Relaxed structures: Pm-3m BaNbO3(111) on C2/c Ta2O5(100)

2 cells of BaNbO3(111) on 2 of Ta2O5(100), with [10-1] along [001]; the film is strained by −3.4% and −4.7% in the plane and +3.8% along its normal. The learned potential PET-MAD placed the film on the substrate, for up to three pairs of terminations. DFT then relaxed up to 6 Å on each side of the interface, with the rest of the substrate held and the rest of the film rigid, and the same atoms of each slab alone.

The interface (10 Ba, 10 Nb, 90 O and 24 Ta atoms), relaxed in r2SCAN+rVV10:
134
Lattice="0 5.5109 0 -9.6756 0 0 0 0 43.2" pbc="T T F"
O -4.986 2.388 6.774
O -0.148 2.388 6.774
O -9.538 5.141 6.776
O -4.7 5.141 6.776
Ta -5.921 0.892 7.581
Ta -1.083 0.892 7.581
O -7.406 2.119 7.588
O -2.568 2.119 7.588
Ta -8.602 3.646 7.583
Ta -3.764 3.646 7.583
O -7.12 4.876 7.587
O -2.282 4.876 7.587
O -5.333 0.986 9.376
O -0.495 0.986 9.376
O -9.184 3.737 9.379
O -4.346 3.737 9.379
O -7.536 0.108 10.716
O -2.699 0.108 10.716
O -6.977 2.864 10.716
O -2.139 2.864 10.716
Ta -6.031 1.339 11.11
Ta -1.194 1.339 11.11
Ta -8.48 4.095 11.111
Ta -3.643 4.095 11.111
O -9.328 2.291 11.925
O -4.49 2.291 11.925
O -5.186 5.046 11.925
O -0.348 5.046 11.925
O -6.909 1.221 13.029
O -2.071 1.221 13.029
O -7.604 3.976 13.029
O -2.767 3.976 13.029
Ta -8.444 2.188 13.846
Ta -3.607 2.188 13.846
Ta -6.069 4.943 13.846
Ta -1.231 4.943 13.846
O -9.402 0.659 14.231
O -4.565 0.659 14.231
O -5.111 3.414 14.231
O -0.273 3.414 14.231
O -7.717 2.548 15.577
O -2.879 2.548 15.577
O -6.797 5.304 15.577
O -1.959 5.304 15.577
O -5.111 1.682 16.922
O -0.273 1.682 16.922
O -9.402 4.437 16.922
O -4.565 4.437 16.922
Ta -6.069 0.153 17.307
Ta -1.231 0.153 17.307
Ta -8.444 2.908 17.307
Ta -3.607 2.908 17.307
O -7.604 1.12 18.124
O -2.767 1.12 18.124
O -6.909 3.876 18.124
O -2.071 3.876 18.124
O -0.316 0.027 19.213
O -4.497 2.738 19.207
O -9.438 2.807 19.184
O -5.091 5.485 19.223
Ta -8.54 1.103 19.966
Ta -3.654 1.071 19.957
Ta -1.219 3.817 20.025
Ta -6.016 3.84 20.091
O -7.344 5.293 20.525
O -2.418 2.522 20.735
O -2.392 5.294 20.715
O -7.338 2.554 20.773
O -4.716 1.255 21.607
O -9.489 1.244 21.691
O -4.796 3.897 21.69
O -0.186 3.979 21.665
Ta -6.055 5.401 22.415
Ta -8.453 2.661 22.755
Ta -3.63 2.692 22.79
Ta -1.143 5.469 22.801
O -7.369 4.153 23.014
O -2.392 1.303 23.18
O -7.148 1.403 23.418
O -2.433 4.046 23.374
O -5.137 5.396 24.11
O -9.585 0.068 24.221
O -4.76 2.602 24.211
O -9.598 2.813 24.165
Nb -1.109 4.178 25.197
Nb -5.949 1.309 25.276
O -6.838 2.724 26.337
Ba -4.369 4.104 26.34
O -2.005 5.487 26.319
O -6.84 0.001 26.403
Ba -9.236 1.363 26.394
O -1.994 2.743 26.398
O -4.487 1.312 26.54
O -9.3 4.121 26.587
Nb -2.756 1.368 27.572
Nb -7.621 4.1 27.58
O -1.132 1.339 28.816
O -3.556 2.728 28.844
O -5.968 4.097 28.791
Ba -1.159 4.103 28.846
O -3.55 5.479 28.839
Ba -5.985 1.345 28.872
O -8.383 2.714 28.858
O -8.383 5.471 28.87
Nb -9.213 1.345 30.047
Nb -4.37 4.102 30.034
O -7.61 1.349 31.253
Ba -2.772 1.349 31.253
O -5.191 2.727 31.253
O -0.353 2.727 31.253
Ba -7.61 4.105 31.253
O -2.772 4.105 31.253
O -5.191 5.483 31.253
O -0.353 5.483 31.253
Nb -5.996 1.35 32.55
Nb -1.158 4.105 32.55
O -4.388 1.348 33.598
O -6.808 2.739 33.588
O -1.971 2.716 33.586
O -9.226 4.103 33.598
O -6.809 5.471 33.586
O -1.97 5.494 33.588
Ba -9.22 1.35 33.877
Ba -4.382 4.105 33.877
Nb -2.763 1.349 35.13
Nb -7.601 4.104 35.13
O -1.151 1.346 35.998
O -8.408 2.717 36.001
O -3.57 2.735 36.003
O -5.989 4.102 35.998
O -8.408 5.49 36.003
O -3.571 5.472 36.001
Ba -5.974 1.351 36.492
Ba -1.136 4.106 36.492

The strained slab of Pm-3m BaNbO3(111) alone (10 Ba, 10 Nb and 30 O atoms), relaxed in r2SCAN+rVV10:
50
Lattice="0 5.5109 0 -9.6756 0 0 0 0 25.6" pbc="T T F"
Nb -5.914 1.377 7.179
Nb -1.076 4.133 7.179
O -1.895 0.003 8.138
O -4.284 1.377 8.111
O -6.733 2.759 8.138
O -1.895 2.752 8.141
O -9.122 4.132 8.111
O -6.733 5.508 8.14
Ba -9.148 1.377 8.388
Ba -4.31 4.132 8.388
Nb -2.694 1.377 9.421
Nb -7.532 4.132 9.421
O -8.347 0.004 10.659
O -1.077 1.376 10.665
O -8.347 2.749 10.658
O -3.509 2.759 10.659
O -5.915 4.132 10.665
O -3.509 5.504 10.658
Ba -5.925 1.376 10.775
Ba -1.087 4.132 10.775
Nb -9.147 1.376 11.889
Nb -4.309 4.132 11.889
O -7.533 1.376 13.11
Ba -2.695 1.376 13.11
O -5.114 2.754 13.11
O -0.276 2.754 13.11
Ba -7.533 4.132 13.11
O -2.695 4.132 13.11
O -5.114 5.509 13.11
O -0.276 5.509 13.11
Nb -5.919 1.377 14.407
Nb -1.081 4.132 14.407
O -1.894 0.01 15.445
O -1.894 2.743 15.443
O -6.732 2.766 15.445
O -6.732 5.498 15.443
O -4.311 1.375 15.456
O -9.149 4.13 15.456
Ba -9.143 1.376 15.735
Ba -4.306 4.132 15.735
Nb -2.687 1.375 16.988
Nb -7.525 4.131 16.988
O -8.331 0.006 17.86
O -1.074 1.373 17.855
O -8.332 2.743 17.858
O -3.493 2.762 17.86
O -5.912 4.128 17.855
O -3.494 5.499 17.858
Ba -5.897 1.378 18.349
Ba -1.059 4.133 18.349
